Relaxed structures from a DFT study of a free-standing (011) film of 8 cation layers cut from polar orthorhombic (Pca21) ZrO2; polar axis c, at +3% biaxial strain, bare, faces named by its polarization as cut

They can include metastable forms, forms that only their symmetry keeps from distorting, and reference structures, such as a clean host or a free molecule. Many lattices were held, and may come from another functional. Learned potentials proposed many of the starting structures, and made any amorphous part.

A bulk crystal (ZrO2), relaxed in r2SCAN+rVV10 with the lattice of the film's plane held:
{"group": "Pc", "cell": {"a": 5.076, "b": 5.431, "c": 5.116, "beta": 92.95}, "sites": [["O", "2a", 0.0586, 0.3865, 0.0966], ["O", "2a", 0.4688, 0.032, 0.9967], ["O", "2a", 0.5296, 0.467, 0.5002], ["O", "2a", 0.9387, 0.1099, 0.603], ["Zr", "2a", 0.2668, 0.2844, 0.7493], ["Zr", "2a", 0.7375, 0.2216, 0.2522]]}

A film (32 O and 16 Zr atoms), relaxed in r2SCAN+rVV10:
48
Lattice="5.4313 0 0 0 7.3902 0 0 0 26.7" pbc="T T F"
O 0.128 1.532 7.032
O 2.591 1.537 6.987
O 0.128 5.237 7.032
O 2.59 5.227 6.987
Zr 1.479 3.38 7.388
Zr 1.474 7.075 7.388
Zr 4.115 1.535 8.417
Zr 4.115 5.231 8.417
O 2.999 3.382 8.703
O 2.998 7.077 8.7
O 0.133 3.383 8.878
O 0.132 7.078 8.882
O 4.406 1.538 10.553
O 4.406 5.233 10.552
O 1.528 1.535 10.736
O 1.528 5.231 10.736
Zr 0.533 3.381 10.956
Zr 0.533 7.076 10.957
Zr 3.112 1.539 12.122
Zr 3.112 5.234 12.122
O 2.107 3.385 12.349
O 2.107 7.08 12.349
O 4.66 3.384 12.501
O 4.659 7.079 12.502
O 3.537 1.539 14.2
O 3.537 5.234 14.2
O 0.659 1.539 14.352
O 0.659 5.234 14.352
Zr 5.085 3.385 14.579
Zr 5.085 7.081 14.579
Zr 2.232 1.541 15.745
Zr 2.232 5.236 15.745
O 1.237 3.388 15.966
O 1.237 7.083 15.966
O 3.791 3.386 16.148
O 3.791 7.081 16.148
O 2.635 1.54 17.821
O 2.635 5.236 17.821
O 5.202 1.541 18
O 5.202 5.237 18
Zr 4.088 3.388 18.283
Zr 4.087 7.083 18.283
Zr 1.294 1.544 19.313
Zr 1.294 5.24 19.313
O 0.183 3.389 19.713
O 2.645 3.386 19.67
O 0.182 7.085 19.713
O 2.645 7.081 19.67
